Relaxed structures from a DFT study of 2,4-dimethyl-1,3-pentadiene adsorbed on α-cristobalite SiO2(101) with 4.9 single silanols per nm²

They can include metastable forms and reference structures, such as a clean host or a free molecule. Learned potentials proposed many of the starting structures, and made any amorphous part.

A slab (C7H28O64Si32), relaxed in r2SCAN+rVV10 with the first 40 atoms held:
131
Lattice="12.8567 0 0 -2.0524 12.6918 0 0 0 29" pbc="T T F"
H 7.08 2.814 5
H 3.353 5.987 5
H -0.375 9.16 5
H 8.755 12.333 5
H 1.73 0.184 5.474
H 10.859 3.357 5.474
H 7.132 6.53 5.474
H 3.405 9.703 5.474
O 5.86 1.102 6.332
O 2.133 4.275 6.332
O 11.262 7.448 6.332
O 7.535 10.621 6.332
Si 6.589 2.542 6.355
Si 2.862 5.715 6.355
Si -0.866 8.888 6.355
Si 8.264 12.061 6.355
Si 2.254 0.294 6.843
O 9.267 0.518 6.773
Si 11.383 3.467 6.843
O 5.539 3.691 6.773
Si 7.656 6.64 6.843
O 1.812 6.864 6.773
Si 3.929 9.813 6.843
O 10.941 10.037 6.773
O 0 2.816 6.898
O 9.129 5.989 6.898
O 5.402 9.162 6.898
O 1.675 12.335 6.898
Si 5.232 0.017 7.345
O 2.383 1.84 7.29
Si 1.505 3.19 7.345
O 11.512 5.013 7.29
Si 10.634 6.363 7.345
O 7.785 8.186 7.29
Si 6.907 9.536 7.345
O 4.058 11.358 7.29
O 7.806 2.577 7.414
O 4.078 5.75 7.414
O 0.351 8.923 7.414
O 9.48 12.096 7.414
Si 9.101 1.719 7.847
O 10.408 2.669 7.867
Si 5.38 4.893 7.852
O 6.681 5.85 7.862
Si 1.65 8.063 7.854
O 2.952 9.019 7.864
Si 10.779 11.24 7.853
O -0.773 12.192 7.865
O 5.23 0.644 8.834
O 1.547 3.813 8.831
O 10.663 7.001 8.826
O 6.943 10.179 8.822
O 8.858 1.144 9.336
O 1.455 7.482 9.349
O 5.21 4.328 9.354
O 10.577 10.687 9.36
O 0.093 2.135 10.23
O 9.247 5.294 10.231
O 5.47 8.503 10.201
Si 4.586 0.411 10.296
Si 0.887 3.55 10.275
Si 10.008 6.724 10.268
Si 6.262 9.914 10.253
O 1.749 11.684 10.295
O -0.141 4.757 10.592
O 8.969 7.912 10.615
O 5.245 11.116 10.595
O 3.585 1.622 10.66
Si 9.374 1.318 10.856
Si 5.687 4.546 10.887
Si 1.931 7.684 10.886
Si 11.048 10.866 10.899
O 10.843 0.671 11.008
O 7.157 3.93 11.14
O 3.411 7.085 11.116
O -0.339 10.251 11.125
Si 12.362 1.115 11.342
O 9.515 2.872 11.273
O 5.808 6.114 11.264
O 2.033 9.247 11.267
O -1.717 12.419 11.347
O 5.771 0.412 11.399
O 2.025 3.559 11.418
Si 8.711 4.27 11.376
O 11.168 6.745 11.395
Si 4.953 7.478 11.353
O 7.416 9.908 11.388
Si 1.204 10.627 11.402
Si -0.369 5.873 11.744
Si 8.736 9.046 11.747
O 8.356 0.53 11.838
Si 3.384 2.758 11.809
O 4.629 3.787 11.832
O 0.896 6.878 11.834
O 10.002 10.049 11.83
Si 5.026 12.227 11.754
O 12.506 1.922 12.745
O 8.958 4.957 12.835
O 5.163 8.203 12.803
O 1.352 11.254 12.891
H 9.873 4.933 13.149
H -0.368 4.224 13.24
O -0.709 5.124 13.151
H 6.056 8.143 13.168
O 8.403 8.339 13.178
H 4.926 10.546 13.222
H 2.239 11.481 13.192
O 4.737 11.491 13.175
O 3.299 2.137 13.294
H 8.737 7.445 13.314
H 8.071 11.877 13.402
H 2.588 1.53 13.528
H 12.271 1.444 13.565
H -1.757 10.93 13.966
H 9.359 1.512 14.207
C 8.374 11.707 14.441
H 9.086 10.892 14.462
C 10.92 0.297 15.035
H -0.36 10.762 15.022
C -1.39 11.11 14.978
H 7.465 11.392 14.962
C 9.843 1.332 15.173
C -1.462 12.562 15.348
C 12.184 0.607 15.408
H 2.685 0.05 15.617
C 1.719 0.54 15.644
H 10.22 2.279 15.56
H 10.86 10.502 15.653
H 9.052 0.974 15.839
H 12.31 1.611 15.814
H 1.699 1.585 15.934

A slab (C7H28O64Si32), relaxed in r2SCAN+rVV10 with the first 40 atoms held:
131
Lattice="12.8567 0 0 -2.0524 12.6918 0 0 0 29" pbc="T T F"
H 7.08 2.814 5
H 3.353 5.987 5
H -0.375 9.16 5
H 8.755 12.333 5
H 1.73 0.184 5.474
H 10.859 3.357 5.474
H 7.132 6.53 5.474
H 3.405 9.703 5.474
O 5.86 1.102 6.332
O 2.133 4.275 6.332
O 11.262 7.448 6.332
O 7.535 10.621 6.332
Si 6.589 2.542 6.355
Si 2.862 5.715 6.355
Si -0.866 8.888 6.355
Si 8.264 12.061 6.355
Si 2.254 0.294 6.843
O 9.267 0.518 6.773
Si 11.383 3.467 6.843
O 5.539 3.691 6.773
Si 7.656 6.64 6.843
O 1.812 6.864 6.773
Si 3.929 9.813 6.843
O 10.941 10.037 6.773
O 0 2.816 6.898
O 9.129 5.989 6.898
O 5.402 9.162 6.898
O 1.675 12.335 6.898
Si 5.232 0.017 7.345
O 2.383 1.84 7.29
Si 1.505 3.19 7.345
O 11.512 5.013 7.29
Si 10.634 6.363 7.345
O 7.785 8.186 7.29
Si 6.907 9.536 7.345
O 4.058 11.358 7.29
O 7.806 2.577 7.414
O 4.078 5.75 7.414
O 0.351 8.923 7.414
O 9.48 12.096 7.414
Si 10.776 11.238 7.848
Si 9.108 1.72 7.852
O 10.408 2.677 7.862
Si 5.377 4.891 7.853
O 6.679 5.846 7.864
Si 1.65 8.066 7.854
O 2.953 9.02 7.864
O -0.774 12.188 7.866
O 5.269 0.635 8.833
O 1.532 3.827 8.827
O 10.669 7.007 8.821
O 6.909 10.17 8.83
O 5.183 4.308 9.348
O 10.538 10.661 9.335
O 8.939 1.155 9.354
O 1.455 7.51 9.36
O 0.108 2.135 10.242
O 9.194 5.335 10.204
Si 4.608 0.391 10.281
Si 0.874 3.562 10.271
Si 9.984 6.748 10.252
O 5.457 8.521 10.268
Si 6.249 9.936 10.282
O 1.74 11.681 10.257
O 3.594 1.611 10.593
O -0.156 4.759 10.613
O 8.963 7.95 10.586
O 5.249 11.152 10.635
Si 9.411 1.375 10.889
Si 5.659 4.521 10.883
Si 1.92 7.705 10.9
Si 11.043 10.839 10.86
O -0.348 10.189 11.024
O 10.88 0.761 11.15
O 7.137 3.918 11.121
O 3.387 7.088 11.145
O 5.765 6.088 11.247
O 9.532 2.944 11.262
O 2.017 9.261 11.327
O -1.67 12.396 11.265
O 5.75 0.394 11.422
Si 12.435 1.1 11.381
O 2.033 3.587 11.399
Si 8.679 4.309 11.355
O 11.137 6.749 11.389
Si 4.936 7.467 11.39
O 7.424 9.93 11.394
Si 1.17 10.638 11.356
Si 3.359 2.722 11.747
Si -0.397 5.891 11.746
Si 8.737 9.061 11.745
O 8.348 0.619 11.832
O 4.619 3.73 11.839
O 0.866 6.9 11.835
O 10.009 10.059 11.83
Si 5.056 12.275 11.797
O -0.17 1.776 12.845
O 8.892 5.03 12.806
O 1.316 11.404 12.785
O 5.123 8.105 12.869
H 0.75 1.763 13.148
O 3.019 1.972 13.155
H 9.786 4.974 13.169
O -0.732 5.187 13.177
H 8.658 7.384 13.224
H 6.025 8.288 13.161
O 8.438 8.322 13.163
H 3.381 1.083 13.259
H -0.371 4.308 13.334
O 4.97 11.623 13.27
H 4.364 10.89 13.427
H 1.123 10.847 13.564
H 2.439 6.957 14.023
H 0.458 8.432 14.05
H 11.286 9.429 14.093
H -1.546 11.142 14.535
C 0.908 9.104 14.78
C -1.334 10.128 14.893
C 2.7 7.38 14.997
C 2.322 8.831 15.058
H 3.766 7.235 15.158
C 3.231 9.785 15.308
C 0.088 10.014 15.347
H 2.976 10.837 15.32
H 4.265 9.527 15.502
H 2.139 6.809 15.742
H 10.836 9.951 15.726
H 0.663 11.961 16.057
C 0.485 10.951 16.445
H 1.388 10.629 16.958
H -0.331 11.043 17.165

A slab (C7H28O64Si32), relaxed in r2SCAN+rVV10 with the first 40 atoms held:
131
Lattice="12.8567 0 0 -2.0524 12.6918 0 0 0 29" pbc="T T F"
H 7.08 2.814 5
H 3.353 5.987 5
H -0.375 9.16 5
H 8.755 12.333 5
H 1.73 0.184 5.474
H 10.859 3.357 5.474
H 7.132 6.53 5.474
H 3.405 9.703 5.474
O 5.86 1.102 6.332
O 2.133 4.275 6.332
O 11.262 7.448 6.332
O 7.535 10.621 6.332
Si 6.589 2.542 6.355
Si 2.862 5.715 6.355
Si -0.866 8.888 6.355
Si 8.264 12.061 6.355
Si 2.254 0.294 6.843
O 9.267 0.518 6.773
Si 11.383 3.467 6.843
O 5.539 3.691 6.773
Si 7.656 6.64 6.843
O 1.812 6.864 6.773
Si 3.929 9.813 6.843
O 10.941 10.037 6.773
O 0 2.816 6.898
O 9.129 5.989 6.898
O 5.402 9.162 6.898
O 1.675 12.335 6.898
Si 5.232 0.017 7.345
O 2.383 1.84 7.29
Si 1.505 3.19 7.345
O 11.512 5.013 7.29
Si 10.634 6.363 7.345
O 7.785 8.186 7.29
Si 6.907 9.536 7.345
O 4.058 11.358 7.29
O 7.806 2.577 7.414
O 4.078 5.75 7.414
O 0.351 8.923 7.414
O 9.48 12.096 7.414
Si 1.646 8.065 7.847
Si 9.105 1.718 7.856
O 10.408 2.673 7.864
Si 5.377 4.894 7.854
O 6.681 5.845 7.865
O 2.954 9.015 7.866
Si 10.781 11.239 7.851
O -0.774 12.194 7.862
O 5.263 0.65 8.828
O 1.541 3.83 8.824
O 10.649 6.994 8.829
O 6.944 10.153 8.834
O 1.405 7.487 9.335
O 8.912 1.154 9.359
O 5.17 4.345 9.361
O 10.598 10.673 9.352
O 0.076 2.151 10.21
O 5.495 8.482 10.25
O 1.783 11.645 10.233
Si 4.609 0.376 10.271
Si 0.864 3.564 10.257
O 9.211 5.324 10.257
Si 9.993 6.745 10.279
Si 6.294 9.894 10.284
O 3.576 1.571 10.614
O -0.155 4.765 10.599
O 8.98 7.949 10.628
O 5.271 11.103 10.606
Si 9.383 1.347 10.898
Si 5.64 4.526 10.9
Si 1.915 7.666 10.856
Si 11.078 10.883 10.885
O 3.383 7.021 11.017
O 10.864 0.751 11.128
O 7.115 3.921 11.119
O -0.307 10.266 11.119
O 9.483 2.91 11.3
O 2.054 9.222 11.268
O -1.657 12.448 11.27
O 5.767 0.393 11.399
Si 12.41 1.129 11.362
O 2.02 3.564 11.392
Si 8.658 4.294 11.387
O 5.732 6.076 11.355
O 11.164 6.749 11.395
Si 4.901 7.465 11.361
O 7.443 9.899 11.418
Si 1.243 10.615 11.37
O 8.347 0.54 11.842
Si 3.339 2.699 11.75
O 4.603 3.705 11.838
Si -0.382 5.88 11.754
O 0.893 6.877 11.835
Si 8.791 9.074 11.789
O 10.027 10.115 11.831
Si 5.036 12.217 11.759
O -0.226 1.846 12.813
O 5.042 8.264 12.765
O 1.466 11.305 12.832
O 8.813 4.988 12.854
H 0.67 1.784 13.171
O 3.004 1.982 13.176
O -0.69 5.147 13.173
H 9.711 5.051 13.206
O 8.684 8.386 13.248
H 2.343 11.181 13.22
O 4.71 11.477 13.172
H 3.343 1.088 13.303
H -0.433 4.221 13.254
H 8.372 7.477 13.284
H 5.025 10.568 13.262
H 2.941 5.602 13.365
H 4.766 7.834 13.597
H 2.066 7.951 13.899
H 5.663 5.022 13.984
C 2.968 5.499 14.456
H 2.998 4.426 14.662
H 2.039 5.921 14.84
C 2.121 8.533 14.808
C 5.429 5.339 15.005
C 4.179 6.163 15.032
H 1.339 9.266 14.965
H 6.288 5.875 15.407
H 5.289 4.418 15.579
C 4.197 7.404 15.566
C 3.105 8.373 15.703
H 5.138 7.72 16.016
C 3.19 9.239 16.929
H 4.133 9.792 16.945
H 2.37 9.954 16.97
H 3.169 8.63 17.837

A slab (C7H28O64Si32), relaxed in r2SCAN+rVV10 with the first 40 atoms held:
131
Lattice="12.8567 0 0 -2.0524 12.6918 0 0 0 29" pbc="T T F"
H 7.08 2.814 5
H 3.353 5.987 5
H -0.375 9.16 5
H 8.755 12.333 5
H 1.73 0.184 5.474
H 10.859 3.357 5.474
H 7.132 6.53 5.474
H 3.405 9.703 5.474
O 5.86 1.102 6.332
O 2.133 4.275 6.332
O 11.262 7.448 6.332
O 7.535 10.621 6.332
Si 6.589 2.542 6.355
Si 2.862 5.715 6.355
Si -0.866 8.888 6.355
Si 8.264 12.061 6.355
Si 2.254 0.294 6.843
O 9.267 0.518 6.773
Si 11.383 3.467 6.843
O 5.539 3.691 6.773
Si 7.656 6.64 6.843
O 1.812 6.864 6.773
Si 3.929 9.813 6.843
O 10.941 10.037 6.773
O 0 2.816 6.898
O 9.129 5.989 6.898
O 5.402 9.162 6.898
O 1.675 12.335 6.898
Si 5.232 0.017 7.345
O 2.383 1.84 7.29
Si 1.505 3.19 7.345
O 11.512 5.013 7.29
Si 10.634 6.363 7.345
O 7.785 8.186 7.29
Si 6.907 9.536 7.345
O 4.058 11.358 7.29
O 7.806 2.577 7.414
O 4.078 5.75 7.414
O 0.351 8.923 7.414
O 9.48 12.096 7.414
Si 1.646 8.065 7.847
Si 10.783 11.24 7.85
Si 9.105 1.717 7.854
O 10.406 2.674 7.864
Si 5.376 4.893 7.854
O 6.681 5.845 7.865
O 2.954 9.014 7.866
O -0.774 12.197 7.862
O 5.265 0.655 8.825
O 1.541 3.837 8.82
O 10.631 6.986 8.836
O 6.956 10.157 8.832
O 8.914 1.129 9.347
O 1.396 7.492 9.336
O 5.17 4.338 9.359
O 10.616 10.671 9.35
O 0.065 2.168 10.202
O 5.496 8.485 10.229
O 1.796 11.642 10.227
Si 4.609 0.38 10.267
Si 0.862 3.576 10.253
O 9.205 5.355 10.323
Si 9.997 6.769 10.305
Si 6.292 9.898 10.275
O 3.572 1.568 10.614
O -0.151 4.78 10.598
O 5.263 11.106 10.586
O 9.01 7.991 10.666
Si 9.391 1.337 10.882
Si 5.647 4.513 10.897
Si 1.925 7.665 10.852
Si -1.76 10.897 10.881
O 3.395 7.016 10.979
O 10.871 0.738 11.119
O 7.116 3.894 11.11
O -0.292 10.276 11.138
O -1.634 12.467 11.246
Si 12.413 1.134 11.35
O 9.492 2.903 11.251
O 5.743 6.067 11.34
Si 4.91 7.452 11.329
O 2.071 9.221 11.265
O 5.768 0.399 11.396
O 2.019 3.568 11.385
Si 8.655 4.277 11.405
O 11.187 6.77 11.403
O 7.421 9.911 11.43
Si 1.262 10.615 11.371
Si 3.335 2.701 11.746
Si 5.038 12.22 11.74
O 8.354 0.533 11.833
O 4.605 3.699 11.836
Si -0.365 5.891 11.76
O 0.916 6.881 11.844
Si 8.789 9.121 11.816
O 10.035 10.151 11.829
O 5.038 8.239 12.749
O -0.229 1.847 12.805
O 1.511 11.302 12.831
O 8.78 4.867 12.91
H 2.429 11.287 13.137
O 4.705 11.461 13.146
H 0.671 1.8 13.156
O 2.99 1.994 13.174
H -0.472 4.212 13.232
O -0.653 5.158 13.182
H 9.646 5.18 13.197
H 5.016 10.549 13.208
H 3.335 1.106 13.319
O 8.697 8.473 13.287
H 5.014 7.676 13.546
H 7.849 8.347 13.731
H 2.498 6.124 13.938
H 3.699 4.818 14.013
H 5.798 5.474 14.523
C 3.189 5.585 14.596
C 5.484 6.357 15.081
H 8.13 5.745 15.158
C 4.155 6.528 15.243
H 2.567 5.097 15.352
H 3.151 8.418 15.401
H 5.725 9.091 15.376
C 6.593 7.162 15.606
C 6.577 8.502 15.691
C 7.806 6.368 15.995
C 3.528 7.621 16.052
H 7.429 9.043 16.084
H 8.631 7.012 16.296
H 2.659 7.232 16.589
H 7.568 5.689 16.819
H 4.224 8.067 16.76
